Relaxed structures from a DFT study of W on Hf's site next to interstitial H in HfZrO4 (Pc)

They can include metastable forms and reference structures, such as a clean host or a free molecule. Learned potentials proposed many of the starting structures, and made any amorphous part.

A periodic cell (HHf23O96WZr24, charge -1, net moment 2 μB), relaxed in DD-r2SCAN (20.5% exact exchange):
145
Lattice="-5.2573 -10.0683 5.0593 -5.2122 5.0342 -10.1186 5.2723 -5.0342 -10.1186" pbc="T T T"
Zr -0.012 -1.309 -17.568
O -1.479 -4.979 -16.551
O -1.349 0.132 -16.402
O -0.638 -2.248 -15.75
Hf -2.396 -6.183 -15.189
Hf -2.391 -1.208 -15.151
W 0.577 -3.756 -14.96
O -1.092 -4.786 -13.989
O -3.764 -5.208 -13.916
O -3.8 -0.191 -13.934
O -1.182 0.21 -13.902
O -4.5 -7.887 -13.365
O -1.89 -7.16 -13.356
O -4.51 -2.877 -13.363
O -1.931 -2.105 -13.288
O 0.636 -2.922 -13.083
Zr -0.137 -6.2 -12.652
Zr -2.712 -3.853 -12.662
Zr -2.747 1.175 -12.665
Zr -2.745 -8.862 -12.634
Zr -5.35 -6.203 -12.636
Zr 2.499 -3.864 -12.619
Zr -0.147 -1.135 -12.598
O -4.001 -10.144 -11.354
O -1.382 -9.886 -11.368
O -3.986 -5.207 -11.374
O 3.884 -4.854 -11.352
O -1.356 -4.839 -11.391
O -3.983 -0.208 -11.399
O -1.374 0.2 -11.363
O 1.273 -5.24 -11.346
O -5.937 -2.192 -10.852
O -3.305 2.18 -10.874
O -3.312 -7.848 -10.808
O -5.936 -7.212 -10.833
O -0.692 -7.212 -10.806
O -3.295 -2.868 -10.808
O 1.969 -2.87 -10.762
O -0.673 -2.15 -10.748
Hf -5.052 1.146 -10.174
Hf -2.429 -11.207 -10.111
Hf -5.06 -8.875 -10.098
Hf 0.205 -8.886 -10.11
Hf -2.415 -6.185 -10.11
Hf 2.855 -6.211 -10.072
Hf -5.042 -3.851 -10.107
Hf 0.228 -3.858 -10.115
Hf -2.423 -1.183 -10.114
O -1.199 -9.854 -8.856
O -3.805 -5.218 -8.851
O -6.423 -4.853 -8.856
O -1.174 -4.833 -8.864
O -3.817 -0.205 -8.875
O -6.424 0.182 -8.905
O -1.18 0.18 -8.86
O -3.831 -10.277 -8.841
O 1.458 -5.221 -8.841
O 4.107 -4.889 -8.814
O -4.524 2.162 -8.462
O -1.937 -12.174 -8.252
O -4.533 -7.909 -8.287
O 0.7 -7.899 -8.307
O -7.148 -7.194 -8.313
O -1.924 -7.177 -8.283
O -4.541 -2.867 -8.296
O 0.72 -2.882 -8.277
O -7.148 -2.185 -8.34
O -1.924 -2.144 -8.274
O 3.368 -7.21 -8.246
Zr -2.782 1.173 -7.65
Zr -0.15 -11.247 -7.571
Zr -2.761 -8.885 -7.574
Zr 2.48 -8.908 -7.583
Zr -5.382 -6.204 -7.579
Zr -0.133 -6.203 -7.587
Zr 2.522 -3.886 -7.566
Zr -8.004 -3.842 -7.573
Zr -2.772 -3.842 -7.582
Zr -0.134 -1.187 -7.587
Zr -5.398 -1.143 -7.557
O -4.008 -10.245 -6.292
O 1.179 -10.244 -6.304
O -1.402 -9.875 -6.302
O -9.255 -5.227 -6.298
O -4.005 -5.211 -6.31
O 1.239 -5.226 -6.317
O -6.632 -4.852 -6.312
O -1.384 -4.833 -6.324
O -4.001 -0.116 -6.315
O -1.402 0.224 -6.316
O -3.505 2.477 -6.146
O -3.323 -7.881 -5.758
O 1.92 -7.899 -5.757
O -5.935 -7.21 -5.775
O -0.698 -7.204 -5.768
O 1.933 -2.864 -5.755
O -8.562 -2.848 -5.772
O -3.324 -2.84 -5.758
O -5.935 -2.199 -5.762
O -0.7 -2.162 -5.763
O -0.693 -12.256 -5.747
Hf 0.178 -8.892 -5.053
Hf -7.687 -6.21 -5.058
Hf -2.434 -6.194 -5.064
Hf 0.188 -3.866 -5.071
Hf -2.435 -1.154 -5.064
Hf 0.186 -13.951 -5.023
Hf -2.424 -11.246 -5.037
Hf -5.059 -8.884 -5.041
Hf -5.059 -3.862 -5.041
H -3.044 1.446 -4.481
O -3.809 -10.252 -3.783
O -1.185 -9.888 -3.786
O -9.019 -5.217 -3.767
O -3.815 -5.237 -3.792
O -6.434 -4.846 -3.789
O -1.2 -4.849 -3.814
O -1.194 0.169 -3.783
O -3.876 -0.336 -3.742
O -7.129 -7.221 -3.3
O -1.923 -7.209 -3.265
O 0.696 -2.876 -3.261
O -1.925 -2.173 -3.262
O -1.912 -12.238 -3.227
O -4.545 -7.908 -3.231
O -4.569 -2.916 -3.201
Zr -2.771 -8.888 -2.516
Zr -5.402 -6.211 -2.523
Zr -0.155 -6.22 -2.549
Zr -2.782 -3.846 -2.523
Zr -0.153 -1.189 -2.519
O -1.409 -4.871 -1.288
O -4.027 -10.261 -1.247
O -1.404 -9.88 -1.249
O -4.035 -5.228 -1.249
O -0.737 -2.21 -0.751
O -3.363 -7.884 -0.713
O -6.018 -7.23 -0.684
O -3.319 -2.869 -0.672
Hf -2.456 -11.235 0.008
Hf -5.08 -8.904 0.008
Hf -2.453 -6.205 -0.001
O -3.833 -10.251 1.27
O -3.846 -5.235 1.264
O -4.579 -7.909 1.815

A periodic cell (HHf23O96WZr24, charge +1, net moment 2 μB), relaxed in r2SCAN:
145
Lattice="-5.2808 -10.1022 5.078 -5.2348 5.0511 -10.1561 5.2962 -5.0511 -10.1561" pbc="T T T"
Zr -0.088 -1.181 -17.773
O -1.38 -4.872 -16.474
O -1.325 0.18 -16.496
O -0.616 -2.199 -15.936
Hf -2.428 -6.244 -15.223
Hf 0.146 -3.912 -15.194
Hf -2.399 -1.171 -15.23
O -3.803 -5.247 -13.963
O -1.179 -4.88 -13.954
O -3.79 -0.187 -13.977
O -1.157 0.187 -13.969
O -4.536 -7.945 -13.413
O -1.903 -7.229 -13.405
O -4.54 -2.886 -13.414
O 0.711 -2.906 -13.393
O -1.901 -2.177 -13.422
Zr -2.751 -8.93 -12.687
Zr -5.386 -6.24 -12.686
Zr -0.117 -6.247 -12.675
Zr -2.764 -3.873 -12.687
Zr 2.504 -3.856 -12.673
Zr -0.114 -1.187 -12.69
Zr -2.748 1.182 -12.691
O -3.935 -10.344 -11.379
O -1.341 -9.879 -11.385
O -4.015 -5.242 -11.409
O 1.265 -5.234 -11.416
O -1.379 -4.861 -11.411
O 3.889 -4.862 -11.414
O -4.011 -0.188 -11.427
O -1.376 0.182 -11.417
O -3.319 -7.914 -10.868
O -5.955 -7.251 -10.859
O -3.331 -2.868 -10.869
O 1.941 -2.849 -10.87
O -5.961 -2.191 -10.866
O -0.69 -2.195 -10.862
O -0.678 -7.224 -10.848
O -3.316 2.173 -10.839
Hf -5.042 -8.936 -10.153
Hf 0.239 -8.905 -10.157
Hf -2.432 -6.221 -10.151
Hf -5.072 -3.879 -10.153
Hf 0.202 -3.881 -10.156
Hf -2.427 -1.197 -10.18
Hf -5.074 1.17 -10.167
W -2.35 -11.132 -10.079
Hf 2.847 -6.218 -10.15
O -3.807 -10.296 -8.876
O -1.199 -9.865 -8.886
O -3.82 -5.238 -8.89
O 1.454 -5.235 -8.89
O -6.453 -4.859 -8.884
O -1.184 -4.851 -8.888
O 4.086 -4.861 -8.891
O -3.83 -0.222 -8.922
O -6.446 0.193 -8.877
O -1.191 0.181 -8.901
O -1.938 -12.232 -8.413
O -4.556 -7.936 -8.338
O 0.72 -7.93 -8.329
O -7.192 -7.211 -8.329
O -1.926 -7.197 -8.323
O 3.363 -7.217 -8.328
O -4.561 -2.885 -8.334
O 0.714 -2.88 -8.335
O -7.19 -2.162 -8.328
O -1.926 -2.157 -8.331
O -4.535 2.152 -8.313
Zr -2.759 1.129 -7.739
Zr -0.125 -11.277 -7.61
Zr -2.774 -8.894 -7.594
Zr 2.5 -8.915 -7.607
Zr -5.401 -6.23 -7.613
Zr -0.134 -6.223 -7.612
Zr -8.03 -3.871 -7.609
Zr -2.772 -3.867 -7.618
Zr 2.507 -3.87 -7.613
Zr -5.405 -1.189 -7.601
Zr -0.129 -1.192 -7.611
O -4.028 -10.281 -6.331
O 1.234 -10.292 -6.332
O -1.39 -9.911 -6.337
O -9.288 -5.246 -6.334
O -4.02 -5.234 -6.333
O 1.256 -5.239 -6.336
O -6.654 -4.857 -6.325
O -1.383 -4.845 -6.331
O -4.03 -0.117 -6.346
O -1.427 0.242 -6.329
O -0.718 -12.306 -5.821
O -3.34 -7.904 -5.773
O 1.947 -7.913 -5.777
O -5.97 -7.241 -5.793
O -0.7 -7.235 -5.786
O -8.606 -2.869 -5.781
O 1.929 -2.86 -5.791
O -3.35 -2.846 -5.793
O -5.966 -2.185 -5.773
O -0.7 -2.167 -5.779
O -3.249 2.208 -5.684
H -2.513 1.647 -5.385
Hf 0.186 -13.983 -5.081
Hf -2.444 -11.267 -5.075
Hf -5.076 -8.922 -5.078
Hf 0.188 -8.923 -5.074
Hf -7.708 -6.231 -5.076
Hf -2.439 -6.214 -5.075
Hf -5.081 -3.885 -5.069
Hf 0.196 -3.873 -5.076
Hf -2.448 -1.186 -5.074
O -3.833 -10.291 -3.81
O -1.196 -9.914 -3.811
O -9.1 -5.25 -3.804
O -3.831 -5.241 -3.81
O -6.465 -4.874 -3.793
O -1.195 -4.857 -3.809
O -3.829 -0.179 -3.817
O -1.211 0.221 -3.816
O -1.932 -12.272 -3.267
O -7.195 -7.24 -3.27
O -1.94 -7.215 -3.259
O -4.566 -2.888 -3.252
O 0.697 -2.88 -3.255
O -1.937 -2.158 -3.265
O -4.579 -7.942 -3.244
Zr -2.783 -8.918 -2.537
Zr -5.425 -6.245 -2.515
Zr -0.15 -6.236 -2.538
Zr -2.778 -3.874 -2.541
Zr -0.154 -1.174 -2.544
O -4.047 -10.284 -1.256
O -1.414 -9.917 -1.254
O -4.025 -5.235 -1.258
O -1.401 -4.856 -1.252
O -3.363 -7.897 -0.709
O -6.013 -7.203 -0.661
O -3.342 -2.851 -0.711
O -0.712 -2.185 -0.708
Hf -2.459 -11.281 0.005
Hf -5.069 -8.914 0.009
Hf -2.454 -6.219 0.005
O -3.853 -10.283 1.264
O -3.852 -5.236 1.27
O -4.585 -7.931 1.83

A periodic cell (HHf23O96WZr24, net moment 1 μB), relaxed in r2SCAN:
145
Lattice="-5.2808 -10.1022 5.078 -5.2348 5.0511 -10.1561 5.2962 -5.0511 -10.1561" pbc="T T T"
Zr -0.097 -1.175 -17.758
O -1.369 -4.888 -16.45
O -1.355 0.18 -16.482
O -0.671 -2.179 -15.854
W 0.265 -3.921 -15.313
Hf -2.419 -6.232 -15.218
Hf -2.406 -1.189 -15.217
O -3.795 -5.232 -13.963
O -1.142 -4.803 -14.004
O -3.805 -0.19 -13.966
O -1.153 0.19 -13.96
O 0.716 -2.878 -13.573
O -4.531 -7.917 -13.411
O -1.903 -7.189 -13.406
O -4.544 -2.883 -13.411
O -1.929 -2.134 -13.368
Zr -2.739 -8.908 -12.681
Zr -5.386 -6.226 -12.691
Zr -0.117 -6.212 -12.716
Zr -2.75 -3.855 -12.692
Zr 2.507 -3.872 -12.721
Zr -0.115 -1.198 -12.707
Zr -2.746 1.179 -12.702
O -3.996 -10.302 -11.405
O -1.374 -9.912 -11.402
O -4.007 -5.238 -11.41
O 1.26 -5.235 -11.431
O -1.373 -4.862 -11.429
O 3.878 -4.847 -11.414
O -4.005 -0.194 -11.403
O -1.375 0.185 -11.414
O -3.321 -7.912 -10.857
O -5.956 -7.245 -10.873
O -0.686 -7.236 -10.87
O -3.321 -2.862 -10.85
O 1.913 -2.836 -10.931
O -5.952 -2.188 -10.855
O -0.695 -2.196 -10.873
O -3.317 2.199 -10.927
Hf -5.059 -8.926 -10.15
Hf 0.204 -8.919 -10.153
Hf -2.425 -6.221 -10.159
Hf 2.845 -6.224 -10.158
Hf 0.205 -3.877 -10.16
Hf -2.43 -1.168 -10.152
Hf -5.053 1.189 -10.172
Hf -2.424 -11.27 -10.137
Hf -5.058 -3.877 -10.149
O -3.805 -10.281 -8.884
O -1.177 -9.916 -8.886
O -3.812 -5.238 -8.885
O 1.462 -5.236 -8.898
O -6.446 -4.858 -8.879
O -1.177 -4.861 -8.897
O 4.099 -4.87 -8.881
O -3.829 -0.16 -8.859
O -6.434 0.213 -8.869
O -1.192 0.191 -8.888
O -4.464 2.315 -8.514
O -7.181 -7.224 -8.352
O 0.72 -2.882 -8.354
O -1.925 -12.262 -8.32
O -4.554 -7.93 -8.334
O 0.721 -7.934 -8.331
O -1.916 -7.217 -8.341
O 3.366 -7.223 -8.319
O -4.552 -2.877 -8.324
O -7.185 -2.16 -8.329
O -1.922 -2.165 -8.334
Zr -0.128 -11.286 -7.609
Zr -2.768 -8.912 -7.607
Zr 2.5 -8.919 -7.605
Zr -5.408 -6.236 -7.604
Zr -0.133 -6.232 -7.615
Zr -8.032 -3.87 -7.603
Zr -2.767 -3.87 -7.607
Zr 2.503 -3.869 -7.607
Zr -5.406 -1.185 -7.599
Zr -0.132 -1.177 -7.621
Zr -2.791 1.185 -7.586
H -5.024 1.391 -6.797
O -4.033 -10.287 -6.34
O 1.24 -10.289 -6.331
O -1.395 -9.912 -6.332
O -4.03 -5.253 -6.332
O -9.303 -5.237 -6.323
O 1.245 -5.243 -6.34
O -6.677 -4.882 -6.32
O -1.387 -4.873 -6.34
O -3.963 -0.328 -6.268
O -1.374 0.187 -6.341
O -0.708 -12.286 -5.779
O -3.339 -7.913 -5.78
O 1.929 -7.916 -5.777
O -5.977 -7.245 -5.775
O -0.705 -7.244 -5.788
O -8.611 -2.853 -5.792
O -3.311 -2.913 -5.755
O 1.931 -2.862 -5.792
O -5.978 -2.215 -5.783
O -0.696 -2.202 -5.799
O -3.3 2.136 -5.735
Hf 0.189 -13.969 -5.07
Hf -2.451 -11.277 -5.088
Hf -5.085 -8.931 -5.078
Hf 0.186 -8.927 -5.074
Hf -7.732 -6.244 -5.052
Hf -2.445 -6.225 -5.075
Hf -5.077 -3.889 -5.069
Hf 0.193 -3.887 -5.08
Hf -2.417 -1.205 -5.074
O -3.833 -10.295 -3.814
O -1.202 -9.912 -3.81
O -9.077 -5.191 -3.8
O -3.829 -5.249 -3.801
O -6.457 -4.866 -3.796
O -1.2 -4.857 -3.81
O -3.863 -0.171 -3.843
O -1.2 0.188 -3.814
O -1.937 -12.278 -3.275
O -4.567 -7.942 -3.253
O -1.934 -7.216 -3.256
O -4.572 -2.881 -3.253
O 0.692 -2.88 -3.275
O -7.188 -7.232 -3.237
O -1.948 -2.154 -3.241
Zr -2.783 -8.919 -2.538
Zr -5.411 -6.238 -2.526
Zr -0.153 -6.232 -2.531
Zr -2.787 -3.868 -2.531
Zr -0.145 -1.182 -2.532
O -4.032 -10.293 -1.257
O -1.405 -9.909 -1.251
O -1.41 -4.864 -1.253
O -4.04 -5.233 -1.249
O -3.353 -7.903 -0.708
O -5.988 -7.24 -0.693
O -3.35 -2.858 -0.698
O -0.734 -2.191 -0.734
Hf -2.457 -11.276 0.002
Hf -5.088 -8.929 -0.001
Hf -2.457 -6.222 0.008
O -3.841 -10.289 1.271
O -3.838 -5.238 1.274
O -4.586 -7.937 1.821

A periodic cell (HHf23O96WZr24, charge -1, net moment 2 μB), relaxed in r2SCAN:
145
Lattice="-5.2808 -10.1022 5.078 -5.2348 5.0511 -10.1561 5.2962 -5.0511 -10.1561" pbc="T T T"
Zr -0.01 -1.315 -17.637
O -1.49 -4.997 -16.61
O -1.358 0.131 -16.46
O -0.637 -2.261 -15.804
Hf -2.407 -6.205 -15.248
Hf -2.401 -1.213 -15.21
W 0.59 -3.76 -15.013
O -3.775 -5.228 -13.967
O -1.091 -4.799 -14.044
O -3.812 -0.194 -13.986
O -1.183 0.214 -13.954
O -4.522 -7.916 -13.415
O -1.901 -7.182 -13.406
O -4.532 -2.889 -13.414
O -1.94 -2.112 -13.34
O 0.636 -2.937 -13.127
Zr -2.755 -8.893 -12.683
Zr -5.372 -6.224 -12.685
Zr -0.138 -6.219 -12.702
Zr -2.722 -3.866 -12.713
Zr 2.513 -3.876 -12.664
Zr -2.757 1.179 -12.715
Zr -0.146 -1.136 -12.647
O -4.023 -10.178 -11.393
O -1.392 -9.919 -11.406
O 1.276 -5.259 -11.384
O -4.007 -5.225 -11.412
O -1.365 -4.855 -11.431
O 3.9 -4.871 -11.39
O -4.003 -0.21 -11.44
O -1.381 0.2 -11.403
O -5.963 -7.24 -10.872
O -5.963 -2.202 -10.891
O -3.319 2.189 -10.911
O -3.327 -7.872 -10.846
O -0.696 -7.239 -10.845
O -3.31 -2.875 -10.846
O 1.977 -2.877 -10.799
O -0.677 -2.162 -10.786
Hf 0.23 -3.871 -10.154
Hf -2.431 -1.188 -10.155
Hf -5.073 1.149 -10.216
Hf -2.439 -11.247 -10.149
Hf -5.081 -8.904 -10.137
Hf 0.206 -8.915 -10.15
Hf -2.424 -6.206 -10.149
Hf 2.869 -6.233 -10.112
Hf -5.063 -3.863 -10.146
O -3.843 -10.314 -8.872
O -1.199 -9.885 -8.888
O -3.817 -5.238 -8.883
O 1.47 -5.241 -8.873
O -6.447 -4.867 -8.889
O -1.174 -4.847 -8.897
O -3.83 -0.211 -8.908
O -6.448 0.184 -8.938
O -1.179 0.183 -8.894
O 4.133 -4.904 -8.845
O -4.549 2.164 -8.494
O -7.184 -2.191 -8.373
O -1.949 -12.212 -8.279
O -4.557 -7.937 -8.318
O 0.699 -7.928 -8.338
O -7.183 -7.215 -8.344
O -1.936 -7.199 -8.315
O 3.38 -7.232 -8.279
O -4.566 -2.878 -8.327
O 0.72 -2.894 -8.308
O -1.935 -2.149 -8.306
Zr -2.792 1.174 -7.685
Zr -0.149 -11.285 -7.603
Zr -2.771 -8.915 -7.604
Zr 2.492 -8.938 -7.615
Zr -5.405 -6.225 -7.609
Zr -0.133 -6.224 -7.618
Zr -8.038 -3.855 -7.604
Zr -2.784 -3.854 -7.612
Zr 2.536 -3.9 -7.597
Zr -0.133 -1.192 -7.617
Zr -5.42 -1.145 -7.586
O -4.028 -10.28 -6.31
O 1.181 -10.279 -6.323
O -1.411 -9.907 -6.321
O -9.299 -5.246 -6.318
O -4.026 -5.228 -6.329
O 1.24 -5.243 -6.338
O -6.664 -4.867 -6.331
O -1.394 -4.848 -6.344
O -4.024 -0.112 -6.334
O -1.411 0.227 -6.338
O -3.517 2.487 -6.175
O -0.696 -12.301 -5.765
O -3.338 -7.904 -5.777
O 1.93 -7.924 -5.777
O -5.962 -7.238 -5.795
O -0.701 -7.23 -5.787
O -8.6 -2.856 -5.792
O 1.941 -2.871 -5.775
O -3.34 -2.844 -5.779
O -5.962 -2.208 -5.78
O -0.704 -2.172 -5.782
Hf -2.432 -11.284 -5.057
Hf -5.079 -8.914 -5.062
Hf 0.18 -8.921 -5.074
Hf -7.719 -6.231 -5.079
Hf -2.444 -6.213 -5.085
Hf -5.08 -3.873 -5.061
Hf 0.19 -3.879 -5.093
Hf -2.444 -1.154 -5.086
Hf 0.188 -13.999 -5.044
H -3.048 1.457 -4.498
O -3.82 -10.288 -3.796
O -1.185 -9.919 -3.799
O -3.827 -5.257 -3.804
O -9.054 -5.239 -3.781
O -6.458 -4.859 -3.802
O -1.201 -4.862 -3.828
O -3.888 -0.336 -3.756
O -1.195 0.172 -3.797
O -7.165 -7.243 -3.313
O -1.935 -7.231 -3.278
O 0.695 -2.889 -3.273
O -1.938 -2.177 -3.275
O -1.924 -12.278 -3.239
O -4.569 -7.936 -3.243
O -4.591 -2.925 -3.214
Zr -0.155 -6.241 -2.562
Zr -2.782 -8.918 -2.527
Zr -5.426 -6.232 -2.534
Zr -2.793 -3.857 -2.534
Zr -0.152 -1.194 -2.531
O -4.057 -5.246 -1.25
O -1.419 -4.888 -1.29
O -4.048 -10.297 -1.248
O -1.414 -9.913 -1.25
O -0.74 -2.221 -0.753
O -3.379 -7.908 -0.714
O -6.045 -7.256 -0.681
O -3.334 -2.876 -0.671
Hf -2.466 -11.272 0.005
Hf -5.102 -8.933 0.005
Hf -2.464 -6.226 -0.003
O -3.846 -10.288 1.275
O -3.859 -5.256 1.269
O -4.604 -7.939 1.822
